Relaxed structures from a DFT study of an O vacancy near the interface of HfO2/SiO2 on Si(001)

They can include metastable forms and reference structures, such as a clean host or a free molecule. Learned potentials proposed many of the starting structures, and made any amorphous part.

A periodic cell (H8Hf66O259Si244, charge +2), relaxed in HSE06:
577
Lattice="10.8885 10.8885 0 -10.8885 10.8885 0 1.0762 -0.3654 37.9438" pbc="T T T"
O -8.052 13.594 0.121
O -2.527 8.136 0.151
Si -1.405 9.307 0.24
Si 4.199 14.645 0.202
O -2.548 19.011 0.212
Si -6.886 14.733 0.273
Si -1.364 20.121 0.27
Si 1.581 1.713 0.426
Si 2.019 7.077 0.369
Si -6.769 9.382 0.409
Si 4.144 9.391 0.418
Si 1.701 12.716 0.387
Si 2.059 17.909 0.366
Si -3.67 7.037 0.507
Si -3.39 12.741 0.548
Si -3.683 17.896 0.528
Si -1.686 14.517 0.609
Si -1.622 3.631 0.702
Si 7.707 12.687 0.677
Si 0.264 8.188 1.528
Si -8.048 10.933 1.607
Si 2.877 10.979 1.584
Si 5.747 13.584 1.643
Si 3.15 16.304 1.635
Si 0.301 19.005 1.553
Si 3.037 5.475 1.706
Si -2.395 10.95 1.67
Si -5.22 13.698 1.652
Si -2.56 5.44 1.806
Si -5.226 8.238 1.76
Si 5.657 8.223 1.779
Si 8.589 10.86 1.782
Si 0.166 13.713 1.814
Si -2.567 16.302 1.813
Si 0.165 2.769 1.912
Si -1.072 6.834 2.993
Si -9.325 9.525 2.999
Si -3.817 9.613 3.041
Si 1.552 9.576 2.968
Si -6.601 12.27 2.963
Si 4.319 12.254 2.986
Si 1.649 15.068 3.035
Si -1.066 17.684 3.001
Si -3.927 4.103 3.132
Si 1.61 4.179 3.093
Si -6.494 6.786 3.097
Si 4.359 6.808 3.122
Si 7.078 9.573 3.077
Si -1.056 12.213 3.132
Si -1.034 1.288 3.24
Si -3.954 15.012 3.152
Si -2.503 2.712 4.431
Si 0.237 5.512 4.433
Si -7.933 8.176 4.363
Si -2.453 8.196 4.362
Si 2.931 8.215 4.362
Si -5.23 10.938 4.375
Si 5.67 10.912 4.401
Si -7.918 13.635 4.383
Si -2.501 13.613 4.4
Si 2.974 13.634 4.366
Si 0.272 16.381 4.417
Si -2.441 19.05 4.385
Si -5.206 5.46 4.52
Si -10.569 10.825 4.523
Si 0.28 10.867 4.467
Si -5.223 16.371 4.536
Si -6.565 9.542 5.738
Si -1.111 14.985 5.744
Si -1.125 4.105 5.762
Si 4.287 4.091 5.803
Si -3.796 6.842 5.782
Si 1.592 6.87 5.766
Si -1.119 9.523 5.779
Si 4.31 9.543 5.756
Si -9.233 12.266 5.796
Si -3.866 12.271 5.758
Si 1.638 12.271 5.768
Si 7.013 12.267 5.779
Si 4.288 14.977 5.795
Si -3.8 17.727 5.804
Si 1.607 17.74 5.769
Si -1.115 20.389 5.803
Si 0.244 2.736 7.119
Si 2.935 5.488 7.119
Si -5.195 8.193 7.119
Si 5.689 8.195 7.131
Si -2.496 10.902 7.098
Si 2.978 10.915 7.146
Si 8.394 10.894 7.107
Si -5.209 13.629 7.129
Si 0.245 13.624 7.115
Si 5.667 13.628 7.136
Si -2.455 16.338 7.146
Si 2.942 16.366 7.125
Si -2.466 5.46 7.151
Si 0.233 8.179 7.151
Si -7.891 10.904 7.153
Si 0.244 19.047 7.161
Si -1.143 1.372 8.464
Si -3.86 4.095 8.487
Si 1.588 4.127 8.473
Si -6.563 6.817 8.477
Si -1.116 6.821 8.52
Si 4.321 6.816 8.48
Si -9.282 9.535 8.488
Si 1.598 9.541 8.487
Si -3.83 9.554 8.481
Si 7.054 9.556 8.49
Si -6.532 12.272 8.509
Si -1.142 12.26 8.461
Si 4.339 12.274 8.511
Si -3.85 14.978 8.486
Si 1.589 15.01 8.475
Si -1.113 17.697 8.525
Si 0.198 -0.014 9.813
Si -2.514 2.716 9.841
Si 2.984 2.791 9.814
Si 5.678 5.452 9.845
Si -7.906 8.186 9.847
Si 2.977 8.189 9.845
Si 0.194 10.877 9.817
Si -2.51 13.602 9.844
Si 2.978 13.679 9.824
Si -5.214 5.454 9.851
Si 0.236 5.452 9.868
Si -2.496 8.186 9.862
Si 8.394 8.182 9.861
Si -5.161 10.916 9.856
Si 5.718 10.919 9.857
Si 0.239 16.333 9.874
Si 1.59 1.388 11.052
Si 1.586 12.275 11.06
Si -1.178 4.095 11.178
Si -3.875 6.827 11.205
Si 1.609 6.828 11.202
Si 7.013 6.825 11.203
Si -6.504 9.54 11.183
Si 4.38 9.54 11.184
Si 9.732 9.544 11.246
Si -1.175 14.979 11.183
Si 1.612 17.714 11.203
Si 4.343 4.11 11.252
Si -1.158 9.545 11.25
Si -3.833 12.251 11.274
Si 7.05 12.255 11.271
Si 4.34 15 11.257
Si 0.197 2.66 12.41
Si -7.895 10.981 12.382
Si 2.991 10.979 12.387
Si 0.197 13.547 12.419
Si -2.527 5.472 12.557
Si 2.989 5.521 12.586
Si -5.182 8.187 12.62
Si 0.242 8.177 12.563
Si 5.705 8.185 12.618
Si -5.189 13.622 12.64
Si 5.698 13.623 12.643
Si -2.526 16.359 12.555
Si 2.988 16.409 12.593
Si 0.243 19.066 12.56
Si -2.534 10.853 12.685
Si 8.352 10.854 12.678
Si 1.551 4.049 13.685
Si -9.197 9.611 13.72
Si 1.689 9.609 13.724
Si 1.551 14.937 13.692
Si -1.138 6.823 13.916
Si -6.589 12.209 13.912
Si -1.081 12.216 13.91
Si 4.299 12.208 13.914
Si 9.807 12.217 13.902
Si -1.137 17.711 13.914
Si -3.855 4.131 14.004
Si -6.615 6.929 14.033
Si 4.272 6.928 14.031
Si -3.855 15.019 14.001
Si -3.864 9.485 14.139
Si 7.025 9.485 14.134
Si 2.636 2.523 15.045
Si 0.064 5.182 15.048
Si 0.58 0.188 15.136
Si 0.581 11.075 15.143
Si 2.637 13.41 15.05
Si 0.063 16.072 15.05
Si -2.145 2.972 15.164
Si -7.591 8.784 15.2
Si 3.297 8.782 15.202
Si -5.772 10.409 15.215
Si 5.117 10.407 15.214
Si -2.146 13.862 15.165
Si -5.016 5.772 15.297
Si 5.872 5.77 15.294
Si 8.257 7.849 15.448
Si -2.631 7.85 15.453
O 1.581 1.397 15.578
O -1.029 4.085 15.646
O 1.583 12.283 15.583
O -1.032 14.977 15.648
O 7.08 6.767 15.747
O -3.809 6.768 15.752
H 0.848 5.802 16.137
H 0.845 16.695 16.14
O 3.047 3.339 16.388
O 3.05 14.224 16.393
O 0.334 10.251 16.54
O -2.711 13.095 16.492
O 8.18 13.092 16.491
O 0.332 21.14 16.534
H -5.493 10.837 16.615
H 5.399 10.833 16.614
O 5.141 5.4 16.702
O 2.511 8.661 16.669
O 5.14 16.291 16.704
O 2.509 19.55 16.665
O -1.966 8.106 16.943
O -1.968 18.994 16.938
Si 1.303 9.368 17.514
Si 1.3 20.257 17.508
Si 2.584 3.397 17.934
Si 2.584 14.284 17.938
O -4.421 14.423 17.899
O 6.468 14.423 17.893
O -0.841 5.932 17.982
Si -3.025 13.61 17.99
Si 7.863 13.61 17.988
O -0.843 16.821 17.982
O 1.067 3.998 18.07
Si 5.315 4.644 18.107
O 1.066 14.886 18.071
Si 5.315 15.531 18.107
Si -1.085 7.52 18.182
O 0.352 8.26 18.207
Si -1.087 18.409 18.178
O 0.349 19.149 18.202
O -1.672 3.496 18.475
O -1.672 14.383 18.476
O 3.823 4.22 18.609
Si -0.39 4.509 18.628
O -8.226 12.805 18.55
O 2.661 12.805 18.559
O 3.824 15.107 18.613
Si -0.391 15.398 18.629
O -8.915 10.272 18.67
O 1.976 10.271 18.676
O -3.407 12.389 18.952
O 7.48 12.394 18.956
O -4.949 5.559 19.29
O 5.938 5.563 19.288
Si -8.83 11.662 19.495
Si 2.059 11.66 19.503
O -1.855 7.754 19.623
O -1.859 18.646 19.618
O 0.552 1.272 19.868
O 0.553 12.157 19.878
O -4.229 10.083 19.967
O 6.658 10.087 19.969
O -0.19 4.74 20.206
Si -3.36 11.441 20.242
Si 7.529 11.443 20.244
O -0.189 15.629 20.206
O -1.771 11.144 20.459
O 9.118 11.143 20.456
Si -4.532 5.182 20.807
O -7.97 11.496 20.848
Si -4.532 16.075 20.805
O 2.92 11.495 20.856
Si -0.499 1.032 21.041
Si -0.503 11.923 21.048
O -3.089 4.542 21.11
O -3.091 15.43 21.108
Si -1.702 7.986 21.221
Si -1.703 18.877 21.215
Hf -4.906 8.798 21.275
Hf 5.983 8.801 21.278
O 5.256 15.045 21.446
O -5.638 15.054 21.442
O -4.551 6.653 21.511
O 6.341 6.659 21.506
O -0.561 8.956 21.638
O -3.832 12.108 21.628
O 7.059 12.106 21.633
O -0.554 19.841 21.629
O 3.227 5.773 21.679
O 3.237 16.655 21.683
Hf -1.19 4.469 21.812
Hf -1.191 15.36 21.813
O -0.865 2.413 21.892
O -6.743 8.237 21.925
O 4.143 8.242 21.913
O -0.866 13.305 21.894
O -3.063 8.544 22.024
O 7.83 8.551 22.023
O -1.584 6.576 22.076
O -1.587 17.466 22.069
O 2.817 3.166 22.176
Si 3.86 4.38 22.199
O 1.544 7.726 22.151
O 2.822 14.052 22.18
Si 3.868 15.262 22.206
O 1.547 18.602 22.154
O 0.174 0.291 22.319
O 0.162 11.182 22.331
Si 2.999 7.201 22.379
Si 3.002 18.08 22.386
O -5.468 10.251 22.568
O 5.416 10.257 22.573
Hf -7.785 11.938 22.758
Hf 3.108 11.942 22.764
Hf 0.686 9.251 23.13
Hf 0.688 20.131 23.125
O 0.362 4.812 23.154
O 0.365 15.701 23.156
Hf -3.341 6.625 23.316
O -8.304 9.974 23.282
O 2.585 9.979 23.289
Hf -3.337 17.519 23.314
Hf -4.33 11.745 23.51
Hf 6.558 11.746 23.515
O -6.026 12.824 23.562
O 4.867 12.827 23.572
O 1.567 1.834 23.734
O 1.568 12.723 23.738
O -4.445 15.901 23.844
Hf -0.47 1.559 23.926
O 3.817 4.603 23.858
O -4.443 5.005 23.856
Hf -0.473 12.45 23.936
O 3.823 15.486 23.864
O -2.06 15.758 23.947
O -2.06 4.868 23.954
O -2.504 12.884 24.006
O 8.385 12.883 24.009
O 3.322 7.212 24.054
O -5.027 7.596 24.069
O 5.859 7.604 24.06
Hf -6.453 9.192 24.113
Hf 4.433 9.192 24.114
O 3.323 18.09 24.062
Hf 1.818 3.842 24.18
Hf 1.82 14.73 24.181
Hf -0.493 6.045 24.72
O 0.545 7.841 24.659
O -0.276 10.633 24.738
O 10.613 10.623 24.714
Hf -0.492 16.928 24.726
O 0.554 18.721 24.662
O -2.202 7.44 24.785
O -2.193 18.326 24.782
O -4.688 10.162 24.89
O 6.193 10.162 24.896
Hf 5.014 5.925 25
Hf -3.412 14.505 25.02
Hf 7.484 14.5 25.029
Hf 5.017 16.807 25.012
O -7.19 11.225 25.075
O 3.688 11.242 25.086
O 0.084 3.064 25.263
O 0.09 13.959 25.266
O 1.342 5.496 25.46
O -4.343 12.576 25.523
O 6.549 12.571 25.534
O 1.342 16.375 25.469
Hf -6.381 13.087 25.691
Hf 4.511 13.092 25.708
O 2.685 3.017 25.903
O 2.686 13.913 25.912
Hf 2.126 7.33 26.005
O -7.196 8.772 26.019
O 3.675 8.787 26.017
O -5.332 14.904 25.954
O 5.565 14.902 25.968
Hf 2.141 18.2 26.007
O -4.23 6.282 26.368
O 6.659 6.287 26.353
O 3.725 6.04 26.525
O -2.311 9.771 26.524
O 8.595 9.76 26.515
O 3.729 16.894 26.538
O -1.139 6.004 26.604
O -1.147 16.876 26.605
Hf 6.825 10.649 26.743
Hf -4.09 10.657 26.747
O 1.433 0.771 26.846
Hf -2.622 7.587 26.777
Hf 8.277 7.576 26.779
Hf -0.394 10.44 26.781
Hf 10.52 10.425 26.754
O -2.939 3.755 26.941
O 1.244 9.137 26.867
Hf -7.882 10.473 26.895
Hf 2.997 10.489 26.893
O 1.423 11.674 26.89
O -2.938 14.658 26.924
O 1.268 20 26.864
O 9.901 12.334 27.06
O -0.988 12.352 27.057
Hf 0.918 2.716 27.154
Hf 0.911 13.613 27.156
O -6.233 11.812 27.355
O 4.647 11.825 27.377
O -4.427 8.849 27.58
O 6.479 8.851 27.587
Hf -4.421 15.822 27.908
Hf 6.476 15.815 27.918
O -0.941 7.941 28.013
O -0.93 18.805 28.018
O 1.895 6.913 28.066
O 1.918 17.766 28.077
O -0.535 3.919 28.209
O -3.675 12.038 28.189
O 7.229 12.015 28.202
O -0.526 14.793 28.208
O 2.202 3.819 28.323
Hf -2.063 13.394 28.367
Hf 8.845 13.388 28.374
O 2.218 14.639 28.371
Hf 3.347 5.496 28.502
O -6.028 14.6 28.505
O 4.882 14.578 28.525
Hf 3.35 16.333 28.517
O -2.881 6.158 28.567
O -2.897 17.073 28.57
Hf -0.949 5.872 28.724
Hf -0.964 16.744 28.742
O 10.627 10.303 28.837
O -5.716 6.409 28.882
O 5.185 6.428 28.876
O -8.108 9.701 28.855
O 2.739 9.709 28.85
O -0.316 10.333 28.887
Hf 0.805 8.53 28.962
Hf 0.83 19.375 28.952
Hf -5.354 12.77 29.203
Hf 5.565 12.751 29.22
O 0.911 1.886 29.324
Hf -5.175 8.361 29.4
Hf 5.746 8.371 29.411
O 0.908 12.747 29.435
O -3.635 14.364 29.414
O 7.253 14.313 29.451
O -5.542 10.505 29.683
O 5.333 10.489 29.671
O -7.22 12.409 29.911
O 3.716 12.398 29.982
O 0.143 6.972 30.119
O 0.144 17.822 30.116
Hf 2.317 3.004 30.201
O -1.662 12.753 30.262
O 9.265 12.755 30.272
Hf 2.338 13.844 30.266
O 2.827 5.132 30.391
O -3.554 8.234 30.372
O 7.351 8.354 30.425
O 2.856 15.942 30.425
Hf -7.349 10.366 30.536
Hf 3.516 10.351 30.515
Hf 10.908 11.362 30.498
Hf -0.061 11.391 30.583
O -1.354 15.526 30.742
O -1.395 4.637 30.781
O 0.967 20.221 30.849
O -6.508 8.503 30.946
O 4.356 8.499 30.914
O 0.944 9.4 30.884
O 5.875 13.265 31.344
O -5.1 13.395 31.254
Hf -3.018 14.144 31.379
Hf 7.921 14.089 31.395
O 1.892 0.838 31.602
O 1.008 3.684 31.694
O 1.963 11.789 31.678
O 1.04 14.535 31.771
Si -3.187 8.413 31.929
Si -0.344 4.52 31.983
Si 7.692 8.41 31.997
Si -0.336 15.385 31.976
O 3.457 3.403 32.067
O -3.855 4.876 32.116
Hf 0.268 7.887 32.117
O 9.913 10.82 32.133
O -3.863 15.805 32.136
Hf 0.245 18.75 32.113
O -1.718 7.874 32.173
O 3.62 14.321 32.206
O -1.752 18.687 32.211
O 2.366 7.239 32.274
O -3.438 9.947 32.344
O -1.028 11.025 32.336
O 2.371 18.074 32.274
Hf 2.485 5.204 32.469
Si -6.127 13.477 32.519
Hf 2.508 16.061 32.501
O 0.315 5.837 32.619
O 7.48 9.913 32.561
O -3.132 12.591 32.581
Si 4.904 13.468 32.639
O 0.321 16.696 32.625
O 6.445 7.583 32.742
O 7.943 12.544 32.681
O -4.361 7.575 32.763
O -7.755 9.834 32.757
O 3.24 9.902 32.761
Si 8.55 11.084 32.908
Si -2.524 11.156 32.93
O -6.726 12.008 32.895
O 4.667 5.954 32.964
Hf -6.89 7.963 32.987
Hf 4.032 7.97 32.967
Si -8.231 11.359 33.008
Si 2.761 11.412 33.042
O -1.271 14.517 33.047
O 4.721 16.848 33
O -1.187 3.66 33.135
Si -4.521 5.945 33.091
Si 6.313 5.944 33.115
O 4.216 12.11 33.206
O 0.285 8.758 33.921
O 5.741 14.079 33.942
O -5.552 14.152 33.886
O 0.279 19.551 33.933
O 1.796 0.805 34.303
O 1.841 11.736 34.336
O 2.356 5.23 34.434
O -3.717 5.81 34.525
O 8.821 10.976 34.54
O 2.376 15.984 34.473
O 7.078 5.907 34.553
O -2.722 11.041 34.562
Si -1.369 14.353 34.682
Si -1.036 3.526 34.768
O 3.37 7.645 34.819
O 3.331 18.445 34.821
O -0.02 13.449 35.145
O -2.671 13.585 35.147
O 0.362 2.776 35.172
O -1.661 7.52 35.225
O 8.372 13.597 35.232
O 3.299 2.586 35.342
Si -0.155 8.182 35.348
Si 6.452 13.717 35.326
O -1.42 15.815 35.302
O -1.687 18.381 35.271
O -1.329 4.955 35.398
Si 2.397 6.486 35.446
Si -5.95 13.649 35.398
Si -0.156 18.988 35.369
Si 1.81 1.922 35.481
Si -2.458 6.15 35.511
Si 1.164 12.498 35.513
Si -2.52 17.019 35.516
Si 2.378 17.277 35.454
Si 8.164 11.908 35.625
O 6.544 12.116 35.57
Si -3.343 12.153 35.558
O -4.973 12.325 35.573
O 0.891 7.022 35.74
O 0.861 17.782 35.725
O -0.086 9.295 36.574
O 5.973 14.529 36.607
O -5.528 14.663 36.602
O -0.046 20.065 36.611
O 1.79 1.233 36.941
O 2.838 5.936 36.907
O 1.802 12.201 36.893
O 2.845 16.755 36.917
O -3.095 6.11 36.992
O -2.788 11.803 37.02
O -3.105 16.957 37.02
H -5.042 9.587 37.142
H 5.883 9.582 37.149
O 8.704 11.685 37.076
H -0.151 14.616 37.224
H -0.12 3.618 37.277
O 3.991 13.305 37.768
O -6.749 7.862 37.865
O 4.134 7.899 37.887
